Relaxed structures from a DFT study of an O vacancy near the interface of monoclinic HfO2(001) on amorphous SiO2

They can include metastable forms and reference structures, such as a clean host or a free molecule. Learned potentials proposed many of the starting structures, and made any amorphous part.

A periodic cell (Hf50O177Si39), relaxed in r2SCAN:
266
Lattice="11.4649 0 0 0.1224 11.5557 0 0 0 26.6217" pbc="T T T"
O 10.479 1.842 0.102
O 0.512 4.08 0.067
O 2.877 8.626 0.115
O 7.934 8.885 0.14
O 3.434 11.308 0.084
O 1.155 6.724 0.201
O 6.136 4.133 0.3
O 2.763 2.282 0.519
O 0.581 9.306 0.508
O 7.435 0.256 0.626
O 9.618 5.302 0.562
Hf 5.662 11.391 0.691
O 5.442 6.918 0.901
Hf 3.51 6.758 1.02
Hf 9.983 9.02 0.979
Hf 0.764 2.231 1.227
Hf 7.721 4.492 1.256
Hf 9.109 0.787 1.399
Hf 4.706 3.17 1.388
Hf 0.117 5.584 1.592
Hf 2.399 10.096 1.554
O 3.561 4.848 1.741
Hf 6.815 7.962 1.71
O 1.181 0.31 1.778
O 8.296 2.693 1.809
O 5.829 9.703 1.877
O 10.627 7.356 2.012
O 5.464 1.437 2.368
O 10.122 10.693 2.401
O 7.687 6.186 2.509
O 0.9 3.772 2.554
O 3.282 8.353 2.581
O 10.803 1.746 2.742
O 8.62 8.665 2.731
O 6.282 4.019 2.827
O 1.695 6.276 2.804
O 3.866 10.955 2.77
O 10.316 5.12 3.244
O 8.129 0.554 3.285
O 3.548 2.843 3.254
O 1.239 9.732 3.274
Hf 0.206 0.001 3.656
Hf 7.136 2.292 3.691
Hf 2.614 4.602 3.698
Hf 9.492 6.979 3.728
Hf 4.854 9.321 3.72
Hf 3.976 1.031 4.037
Hf 1.776 7.932 4.131
Hf 8.667 10.299 4.096
Hf 10.852 3.351 4.16
Hf 6.311 5.7 4.165
O 1.935 0.778 4.409
O 4.32 5.431 4.434
O 8.849 3.034 4.507
O 6.657 9.989 4.461
O 11.232 7.55 4.57
O 5.867 1.304 5.038
O 10.549 10.545 5.048
O 1.307 3.628 5.105
O 8.216 5.924 5.125
O 3.667 8.235 5.145
O 11.146 1.464 5.338
O 6.597 3.772 5.391
O 2.063 6.07 5.413
O 8.962 8.385 5.386
O 4.379 10.721 5.351
O 3.595 2.032 5.914
O 1.376 8.962 5.923
O 8.277 11.298 5.922
O 10.496 4.375 5.968
O 5.947 6.639 5.998
Hf 1.591 1.728 6.288
Hf 6.278 10.95 6.296
Hf 8.474 4.049 6.351
Hf 3.923 6.36 6.369
Hf 10.86 8.613 6.351
Hf 9.903 0.409 6.711
Hf 5.318 2.739 6.718
Hf 3.119 9.65 6.738
Hf 0.774 5.054 6.791
Hf 7.704 7.345 6.785
O 2.139 11.436 7.04
O 8.971 2.23 7.135
O 4.373 4.535 7.124
O 6.727 9.123 7.111
O 11.32 6.849 7.239
O 10.884 10.27 7.646
O 6.211 1.038 7.66
O 1.656 3.346 7.713
O 8.574 5.648 7.772
O 4.007 7.949 7.761
O 4.783 10.51 7.937
O 0.102 1.283 7.951
O 7.018 3.62 8
O 2.446 5.913 8.041
O 9.353 8.185 8.039
O 8.823 0.071 8.521
O 4.284 2.431 8.547
O 2.012 9.293 8.508
O 11.156 4.7 8.628
O 6.652 7.017 8.667
Hf 7.913 1.865 8.908
Hf 5.669 8.8 8.945
Hf 1.091 11.104 8.878
Hf 3.323 4.206 8.975
Hf 10.232 6.507 9.075
Hf 4.707 0.591 9.288
Hf 0.163 2.885 9.376
Hf 7.102 5.199 9.438
Hf 9.381 9.823 9.361
Hf 2.494 7.55 9.455
O 2.709 0.246 9.668
O 7.394 9.514 9.737
O 9.638 2.428 9.875
O 5.095 4.885 9.862
O 0.53 7.096 9.924
O 11.261 10.118 10.205
O 6.594 0.829 10.256
O 2.028 3.168 10.303
O 8.966 5.371 10.407
O 4.43 7.726 10.392
O 0.462 0.983 10.547
O 7.333 3.285 10.541
O 5.138 10.224 10.516
O 2.83 5.594 10.64
O 9.69 7.909 10.735
O 4.32 1.607 11.077
O 2.111 8.836 11.11
O 8.968 10.949 11.138
O 11.256 3.857 11.266
Hf 2.315 1.2 11.532
O 6.716 6.112 11.523
Hf 9.216 3.618 11.598
Hf 4.709 5.911 11.634
Hf 7.061 10.449 11.61
Hf 0.116 8.245 11.715
Hf 6.133 2.184 11.799
Hf 10.752 11.529 11.834
Hf 3.855 9.459 11.904
Hf 1.556 4.583 12.038
Hf 8.416 7.021 12.386
O 7.535 8.753 12.387
O 3.028 11.137 12.36
O 5.008 3.842 12.493
O 1.465 6.872 12.573
O 11.002 9.829 12.714
O 9.641 1.647 12.803
O 2.538 2.879 12.849
O 7.211 0.658 12.885
O 4.009 7.708 13.01
O 0.698 0.654 13.146
O 7.609 3.064 13.055
O 9.359 4.926 13.102
O 5.461 10.493 13.092
O 10.487 7.064 13.18
O 3.289 5.387 13.278
Si 3.996 3.087 13.548
O 4.774 1.58 13.617
Si 2.716 6.879 13.596
Si 8.251 1.696 13.654
O 0.483 4.775 13.667
Si 10.593 5.577 13.95
Si 5.03 0.03 14.249
O 1.597 9.818 14.267
O 8.077 6.922 14.368
Si 0.835 11.288 14.466
O 3.877 3.509 15.059
O 2.291 7.396 15.075
O 3.931 11.003 15.093
O 10.789 11.035 15.055
O 8.201 1.668 15.278
O 6.138 0.233 15.396
Si 1.592 8.789 15.537
O 8.938 9.135 15.539
O 10.411 5.389 15.552
O 1.532 0.412 15.712
Si 8.223 7.676 15.769
O 11.501 8.636 15.932
Si 10.337 9.782 15.995
Si 6.887 1.378 16.238
Si 2.899 11.109 16.316
O 5.992 2.732 16.428
O 6.763 7.853 16.417
Si 4.599 3.578 16.489
O 2.416 9.591 16.695
O 4.775 5.155 16.777
O 9.044 6.93 16.984
Si 10.261 5.874 17.086
O 3.524 2.965 17.518
O 10.23 10.327 17.497
O 3.418 0.311 17.577
O 0.165 6.584 17.58
O 7.203 0.782 17.707
O 4.567 7.709 17.657
Si 6.077 8.32 17.786
Si 4.204 6.146 17.931
O 6.308 9.908 17.867
O 2.625 5.981 18.129
O 10.01 4.713 18.236
Si 3.075 1.686 18.378
O 1.498 1.699 18.698
Si 7.027 11.082 18.72
Si 1.213 6.376 18.785
Si 10.062 10.583 19.069
O 6.647 7.707 19.192
O 4.984 5.662 19.262
O 8.464 10.68 19.373
O 10.735 0.375 19.454
O 1.362 7.729 19.639
O 3.975 1.735 19.701
Si 10.709 4.396 19.7
O 0.654 5.195 19.738
Si 0.379 1.473 19.853
O 10.757 9.378 19.909
O 5.945 11.386 19.88
O 11.015 2.843 19.983
Si 6.14 6.445 20.067
O 7.387 5.476 20.345
Si 0.739 8.928 20.498
O 1.819 10.147 20.46
Si 4.821 0.794 20.696
O 9.796 4.868 20.955
O 1.179 1.02 21.212
O 5.84 1.727 21.518
O 5.454 6.836 21.495
O 3.678 0.006 21.572
Si 8.328 5.027 21.58
Si 2.194 11.256 21.598
O 5.205 4.206 21.992
O 0.556 8.489 22.052
O 7.738 3.609 22.168
Si 6.235 3.016 22.384
Si 5.02 5.711 22.578
O 8.298 6.197 22.727
O 1.711 10.621 23.034
O 3.536 5.849 23.138
Si 0.749 9.336 23.417
O 6.041 2.487 23.913
O 5.993 5.827 23.867
Si 7.382 6.601 24.021
O 10.777 9.807 23.966
O 10.12 0.701 24.326
O 7.108 8.163 24.291
O 11.259 2.98 24.416
O 1.694 4.73 24.397
O 8.275 10.413 24.502
O 3.509 1.432 24.587
Si 3.215 5.198 24.599
O 1.345 8.402 24.597
O 10.668 5.479 24.778
Si 9.803 10.766 24.808
Si 4.786 2.432 24.908
O 4.114 3.889 24.953
Si 0.319 4.362 25.079
Si 11.085 1.608 25.205
Si 7.27 9.424 25.317
O 8.11 6.009 25.35
O 1.111 1.05 25.675
O 5.926 10.203 25.714
O 3.474 6.233 25.755
Si 9.657 6.204 25.803
Si 2.745 1.081 25.978
O 10.11 7.716 26.013
Si 1.383 8.209 26.198
O 5.192 1.814 26.373
O 9.972 10.775 26.427

A periodic cell (Hf50O177Si39, charge +1, net moment 1 μB), relaxed in r2SCAN:
266
Lattice="11.4649 0 0 0.1224 11.5557 0 0 0 26.6217" pbc="T T T"
O 10.487 1.837 0.094
O 0.483 4.086 0.082
O 2.866 8.63 0.124
O 7.903 8.84 0.093
O 3.441 11.314 0.095
O 1.155 6.726 0.198
O 6.141 4.166 0.321
O 2.759 2.279 0.522
O 0.577 9.309 0.504
O 7.445 0.255 0.602
O 9.583 5.333 0.574
Hf 5.672 11.421 0.661
Hf 3.438 6.747 1.05
Hf 10.005 9.019 0.972
O 5.379 6.935 1.112
Hf 0.762 2.236 1.227
Hf 7.718 4.499 1.289
Hf 9.123 0.776 1.378
Hf 4.7 3.175 1.38
Hf 2.387 10.102 1.546
Hf 0.102 5.584 1.593
O 3.524 4.823 1.725
Hf 6.837 8.033 1.652
O 1.171 0.31 1.774
O 8.296 2.683 1.796
O 5.831 9.729 1.89
O 10.624 7.362 2.022
O 5.452 1.42 2.358
O 10.124 10.68 2.398
O 0.893 3.78 2.562
O 7.618 6.209 2.579
O 3.296 8.373 2.597
O 10.796 1.744 2.739
O 8.595 8.656 2.721
O 6.278 3.969 2.833
O 1.709 6.294 2.779
O 3.834 10.975 2.794
O 10.296 5.114 3.238
O 8.12 0.522 3.256
O 3.564 2.866 3.261
O 1.236 9.734 3.273
Hf 0.207 0.005 3.659
Hf 7.154 2.243 3.672
Hf 2.611 4.613 3.696
Hf 9.492 6.973 3.738
Hf 4.8 9.414 3.735
Hf 3.969 1.067 4.049
Hf 1.775 7.942 4.138
Hf 8.672 10.284 4.101
Hf 10.851 3.344 4.166
Hf 6.354 5.549 4.237
O 1.932 0.797 4.405
O 4.337 5.471 4.392
O 8.836 3.03 4.511
O 6.649 9.938 4.465
O 11.235 7.539 4.571
O 5.876 1.326 5.039
O 10.547 10.542 5.043
O 1.31 3.636 5.102
O 3.676 8.267 5.143
O 8.25 5.909 5.158
O 11.143 1.464 5.336
O 4.383 10.75 5.349
O 6.596 3.816 5.398
O 2.083 6.075 5.401
O 8.96 8.382 5.375
O 3.596 2.042 5.919
O 5.958 6.687 5.943
O 1.376 8.957 5.925
O 8.272 11.303 5.901
O 10.505 4.361 5.974
Hf 1.585 1.732 6.296
Hf 6.287 10.94 6.31
Hf 8.506 4.04 6.382
Hf 3.935 6.375 6.363
Hf 10.861 8.606 6.358
Hf 9.904 0.4 6.717
Hf 5.317 2.736 6.741
Hf 0.788 5.056 6.799
Hf 7.713 7.341 6.803
Hf 3.115 9.655 6.757
O 2.14 11.439 7.035
O 8.977 2.217 7.138
O 4.393 4.552 7.11
O 6.746 9.128 7.122
O 11.326 6.845 7.238
O 10.888 10.263 7.642
O 6.209 1.028 7.66
O 1.664 3.344 7.709
O 8.581 5.639 7.786
O 4.011 7.947 7.755
O 0.101 1.28 7.947
O 4.787 10.502 7.933
O 7.025 3.606 8
O 2.453 5.911 8.033
O 9.357 8.177 8.033
O 8.816 0.056 8.51
O 4.289 2.435 8.54
O 2.017 9.294 8.508
O 11.164 4.697 8.624
O 6.644 7.004 8.649
Hf 7.918 1.855 8.922
Hf 1.091 11.107 8.886
Hf 3.327 4.212 8.981
Hf 5.672 8.796 8.955
Hf 10.238 6.502 9.088
Hf 4.706 0.588 9.297
Hf 0.167 2.884 9.384
Hf 9.383 9.813 9.373
Hf 7.106 5.193 9.456
Hf 2.499 7.548 9.467
O 2.71 0.25 9.661
O 7.397 9.498 9.745
O 9.642 2.421 9.872
O 5.098 4.877 9.863
O 0.537 7.088 9.926
O 11.265 10.121 10.202
O 6.596 0.827 10.257
O 2.035 3.174 10.298
O 8.975 5.366 10.409
O 4.438 7.726 10.389
O 0.466 0.983 10.546
O 7.338 3.281 10.544
O 5.14 10.225 10.515
O 2.838 5.598 10.639
O 9.697 7.91 10.727
O 4.321 1.609 11.07
O 2.118 8.829 11.111
O 8.971 10.95 11.133
O 11.26 3.85 11.265
Hf 2.316 1.201 11.538
O 6.72 6.108 11.512
Hf 9.221 3.609 11.609
Hf 4.712 5.904 11.645
Hf 7.065 10.446 11.619
Hf 0.12 8.239 11.723
Hf 6.135 2.181 11.809
Hf 10.756 11.528 11.84
Hf 3.864 9.455 11.91
Hf 1.558 4.584 12.046
O 3.031 11.132 12.346
Hf 8.417 7.017 12.399
O 7.54 8.751 12.389
O 5.011 3.842 12.496
O 1.47 6.865 12.578
O 10.998 9.823 12.708
O 9.643 1.647 12.802
O 2.542 2.879 12.846
O 7.218 0.654 12.885
O 4.017 7.693 13.003
O 0.705 0.649 13.142
O 7.611 3.06 13.058
O 9.359 4.923 13.102
O 5.462 10.494 13.091
O 10.488 7.059 13.175
O 3.29 5.379 13.282
O 4.778 1.578 13.607
Si 3.998 3.086 13.554
Si 2.722 6.874 13.603
Si 8.254 1.693 13.662
O 0.48 4.769 13.666
Si 10.592 5.574 13.955
Si 5.034 0.03 14.254
O 1.601 9.817 14.262
O 8.074 6.917 14.368
Si 0.84 11.288 14.469
O 10.791 11.033 15.044
O 3.873 3.496 15.065
O 2.3 7.4 15.076
O 3.929 11.005 15.087
O 8.207 1.666 15.282
O 6.142 0.238 15.395
Si 1.597 8.793 15.538
O 8.943 9.128 15.525
O 10.411 5.391 15.552
O 1.534 0.415 15.71
Si 8.22 7.676 15.77
O 11.505 8.636 15.925
Si 10.338 9.78 15.988
Si 6.889 1.381 16.245
Si 2.903 11.114 16.317
O 5.997 2.738 16.424
O 6.759 7.86 16.41
Si 4.603 3.581 16.493
O 2.419 9.597 16.694
O 4.775 5.161 16.764
O 9.037 6.926 16.983
Si 10.256 5.873 17.088
O 3.535 2.974 17.53
O 10.226 10.325 17.488
O 3.427 0.32 17.572
O 0.156 6.589 17.581
O 4.561 7.713 17.646
O 7.2 0.785 17.712
Si 6.07 8.325 17.779
Si 4.198 6.15 17.919
O 6.304 9.913 17.86
O 2.619 5.981 18.112
O 10.008 4.707 18.23
Si 3.08 1.69 18.381
O 1.502 1.698 18.694
Si 7.027 11.08 18.72
Si 1.211 6.372 18.779
Si 10.062 10.579 19.061
O 6.639 7.711 19.186
O 4.975 5.665 19.252
O 10.739 0.369 19.446
O 8.465 10.675 19.369
O 1.367 7.72 19.639
O 3.974 1.729 19.708
Si 10.71 4.388 19.691
O 0.655 5.188 19.73
Si 0.38 1.469 19.846
O 10.758 9.372 19.898
O 5.947 11.379 19.884
O 11.014 2.837 19.98
Si 6.131 6.447 20.055
O 7.379 5.477 20.334
Si 0.738 8.922 20.488
O 1.82 10.14 20.459
Si 4.82 0.784 20.697
O 9.794 4.863 20.944
O 1.178 1.015 21.208
O 5.837 1.716 21.527
O 5.446 6.83 21.488
Si 8.325 5.025 21.56
Si 2.193 11.253 21.591
O 3.8 11.554 21.577
O 5.184 4.198 21.985
O 0.548 8.487 22.047
O 7.728 3.615 22.159
Si 6.228 3.016 22.372
Si 5.012 5.704 22.567
O 8.304 6.198 22.71
O 1.706 10.622 23.032
O 3.539 5.853 23.157
Si 0.748 9.336 23.404
O 6.037 2.503 23.911
O 5.996 5.813 23.852
Si 7.375 6.604 23.986
O 10.776 9.8 23.971
O 7.081 8.17 24.239
O 10.121 0.703 24.324
O 11.292 2.981 24.416
O 1.698 4.78 24.451
O 8.27 10.415 24.489
O 3.514 1.433 24.593
Si 3.232 5.22 24.624
O 1.344 8.403 24.591
O 10.646 5.468 24.788
Si 9.8 10.766 24.794
Si 4.785 2.442 24.902
O 4.106 3.893 24.988
Si 0.317 4.371 25.087
Si 11.097 1.607 25.195
O 8.096 6.052 25.338
Si 7.249 9.421 25.263
O 1.114 1.036 25.675
O 5.919 10.199 25.705
Si 9.639 6.214 25.797
O 3.527 6.251 25.782
Si 2.743 1.08 25.976
O 10.117 7.72 26.017
Si 1.379 8.211 26.185
O 5.205 1.827 26.371
O 9.954 10.767 26.421

A periodic cell (Hf50O177Si39, charge +2), relaxed in r2SCAN:
266
Lattice="11.4649 0 0 0.1224 11.5557 0 0 0 26.6217" pbc="T T T"
O 7.918 8.769 0.031
O 10.539 1.85 0.087
O 0.521 4.11 0.122
O 2.879 8.657 0.098
O 3.49 11.348 0.103
O 1.226 6.767 0.224
O 6.162 4.316 0.349
O 2.793 2.317 0.522
O 9.629 5.315 0.488
O 0.592 9.338 0.479
O 7.472 0.183 0.65
Hf 5.691 11.406 0.664
Hf 10.05 9.036 0.926
Hf 0.794 2.225 1.244
Hf 3.092 6.752 1.164
Hf 7.806 4.456 1.253
Hf 9.153 0.762 1.388
Hf 4.748 3.205 1.397
Hf 2.414 10.131 1.545
Hf 11.476 5.533 1.617
Hf 6.986 8.031 1.708
O 1.203 0.307 1.779
O 8.304 2.632 1.778
O 3.659 4.93 1.821
O 5.821 9.62 1.794
O 10.59 7.36 2.009
O 5.461 1.426 2.355
O 7.739 6.168 2.404
O 10.132 10.635 2.391
O 0.872 3.769 2.579
O 3.232 8.325 2.552
O 10.81 1.709 2.734
O 8.539 8.667 2.706
O 6.314 3.975 2.824
O 1.664 6.253 2.756
O 3.889 10.91 2.774
O 3.526 2.828 3.208
O 10.259 5.078 3.21
O 5.692 7.415 3.182
O 8.151 0.529 3.272
O 1.244 9.723 3.258
Hf 7.141 2.25 3.696
Hf 2.603 4.566 3.736
Hf 9.486 6.942 3.749
Hf 4.825 9.297 3.723
Hf 0.336 11.539 3.674
Hf 3.973 1.028 4.035
Hf 8.663 10.311 4.13
Hf 10.848 3.299 4.192
Hf 6.277 5.636 4.159
Hf 1.738 7.933 4.17
O 1.939 0.756 4.402
O 6.645 9.911 4.421
O 8.846 3.002 4.498
O 4.306 5.303 4.508
O 11.218 7.499 4.568
O 5.864 1.276 5.019
O 10.543 10.537 5.048
O 1.304 3.603 5.114
O 8.186 5.907 5.072
O 3.635 8.228 5.125
O 11.149 1.452 5.333
O 8.95 8.36 5.348
O 4.378 10.691 5.325
O 6.591 3.762 5.38
O 2.05 6.059 5.386
O 3.595 2.031 5.885
O 10.481 4.379 5.937
O 5.925 6.655 5.947
O 1.344 8.955 5.911
O 8.255 11.282 5.904
Hf 1.593 1.709 6.309
Hf 6.252 10.928 6.305
Hf 8.463 4.025 6.36
Hf 3.909 6.327 6.386
Hf 10.828 8.594 6.373
Hf 9.895 0.395 6.736
Hf 5.312 2.728 6.734
Hf 0.76 5.037 6.811
Hf 7.675 7.326 6.792
Hf 3.104 9.631 6.755
O 2.142 11.42 7.034
O 8.965 2.214 7.123
O 6.718 9.111 7.096
O 4.393 4.531 7.152
O 11.316 6.838 7.233
O 6.192 1.01 7.642
O 10.87 10.244 7.641
O 1.646 3.32 7.709
O 8.555 5.63 7.738
O 3.993 7.929 7.746
O 0.089 1.255 7.94
O 4.767 10.487 7.92
O 7.008 3.59 7.992
O 2.433 5.886 8.025
O 9.333 8.166 8.012
O 8.806 0.05 8.503
O 4.263 2.408 8.528
O 1.994 9.271 8.493
O 11.139 4.679 8.606
O 6.631 6.995 8.637
Hf 7.901 1.847 8.921
Hf 1.081 11.086 8.893
Hf 3.316 4.19 8.993
Hf 5.652 8.783 8.954
Hf 10.216 6.492 9.081
Hf 4.685 0.575 9.297
Hf 0.149 2.867 9.387
Hf 7.083 5.181 9.449
Hf 9.364 9.797 9.375
Hf 2.48 7.532 9.471
O 2.693 0.23 9.663
O 7.376 9.498 9.724
O 9.625 2.406 9.861
O 5.083 4.857 9.866
O 0.516 7.068 9.919
O 6.578 0.821 10.246
O 11.251 10.108 10.198
O 2.017 3.158 10.3
O 8.959 5.349 10.373
O 4.425 7.713 10.378
O 0.449 0.972 10.539
O 7.324 3.271 10.534
O 5.121 10.215 10.507
O 2.823 5.589 10.633
O 9.676 7.907 10.703
O 4.303 1.6 11.065
O 2.104 8.819 11.097
O 8.954 10.94 11.122
O 11.242 3.842 11.251
Hf 2.297 1.194 11.544
O 6.707 6.096 11.496
Hf 9.203 3.599 11.602
Hf 4.697 5.893 11.647
Hf 7.044 10.447 11.611
Hf 0.1 8.233 11.715
Hf 6.116 2.176 11.806
Hf 10.738 11.521 11.838
Hf 3.849 9.45 11.91
Hf 1.542 4.576 12.046
O 3.015 11.123 12.342
Hf 8.388 7.015 12.399
O 7.511 8.748 12.368
O 4.994 3.838 12.486
O 1.451 6.862 12.571
O 10.978 9.814 12.699
O 9.627 1.647 12.786
O 2.529 2.874 12.85
O 7.205 0.652 12.873
O 7.596 3.056 13.048
O 4.003 7.681 12.99
O 0.693 0.646 13.13
O 9.334 4.929 13.078
O 5.447 10.496 13.082
O 10.462 7.06 13.155
O 3.268 5.373 13.272
O 4.762 1.577 13.605
Si 3.986 3.086 13.555
O 0.451 4.763 13.649
Si 2.704 6.87 13.596
Si 8.241 1.69 13.654
Si 10.568 5.576 13.935
O 1.592 9.818 14.249
Si 5.023 0.028 14.254
O 8.033 6.915 14.355
Si 0.832 11.289 14.462
O 10.78 11.034 15.027
O 3.886 3.525 15.057
O 2.289 7.4 15.066
O 3.921 10.996 15.084
O 8.202 1.664 15.271
O 6.135 0.24 15.388
O 10.386 5.407 15.528
Si 1.582 8.793 15.525
O 8.93 9.121 15.488
O 1.528 0.418 15.698
Si 8.188 7.684 15.755
O 11.488 8.631 15.897
Si 10.321 9.774 15.961
Si 6.886 1.383 16.238
Si 2.892 11.111 16.312
O 5.997 2.74 16.418
O 6.731 7.899 16.392
Si 4.607 3.59 16.492
O 2.395 9.597 16.687
O 4.791 5.164 16.789
O 8.992 6.92 16.965
Si 10.221 5.879 17.065
O 3.525 2.973 17.507
O 10.199 10.311 17.461
O 3.417 0.317 17.566
O 0.105 6.612 17.576
O 4.53 7.729 17.618
O 7.203 0.789 17.704
Si 6.034 8.351 17.762
Si 4.164 6.169 17.904
O 6.262 9.938 17.861
O 2.58 5.993 18.04
O 9.99 4.687 18.179
Si 3.067 1.694 18.361
O 1.488 1.701 18.667
Si 1.186 6.368 18.743
Si 7.017 11.09 18.713
Si 10.047 10.566 19.034
O 6.596 7.734 19.171
O 4.886 5.721 19.282
O 10.731 0.353 19.414
O 8.453 10.662 19.354
Si 10.697 4.37 19.634
O 1.358 7.697 19.633
O 3.958 1.744 19.691
O 0.647 5.161 19.677
Si 0.363 1.46 19.811
O 10.987 2.822 19.949
O 10.75 9.36 19.868
O 5.961 11.417 19.891
Si 6.085 6.476 20.044
O 7.328 5.486 20.282
O 1.815 10.129 20.433
Si 0.729 8.914 20.456
Si 4.808 0.809 20.684
O 9.772 4.865 20.871
O 1.162 1.009 21.176
O 5.791 1.758 21.537
Si 8.31 5.049 21.482
O 5.454 6.859 21.507
O 3.669 0.005 21.553
Si 2.188 11.255 21.551
O 5.134 4.231 22.039
O 0.531 8.493 22.024
O 7.702 3.662 22.12
Si 6.212 3.055 22.365
Si 5.044 5.749 22.605
O 8.344 6.252 22.608
O 1.71 10.63 23.004
O 3.636 5.978 23.326
Si 0.751 9.352 23.364
O 6.094 5.818 23.842
O 6.093 2.538 23.914
Si 7.452 6.653 23.9
O 10.795 9.824 23.969
O 7.119 8.212 24.168
O 10.177 0.747 24.321
O 11.471 2.999 24.431
O 8.296 10.463 24.482
O 3.584 1.484 24.619
O 1.357 8.409 24.553
O 1.853 4.902 24.655
Si 3.404 5.304 24.785
O 10.764 5.474 24.755
Si 9.829 10.811 24.772
Si 4.868 2.472 24.932
O 4.216 3.933 25.083
Si 0.438 4.399 25.119
Si 11.174 1.628 25.193
O 8.2 6.112 25.24
Si 7.275 9.441 25.218
O 1.169 1.014 25.686
Si 9.726 6.226 25.725
O 5.951 10.214 25.683
Si 2.792 1.114 25.98
O 3.781 6.278 26.002
O 10.236 7.717 25.994
Si 1.389 8.27 26.14
O 5.301 1.866 26.402
O 9.972 10.783 26.403
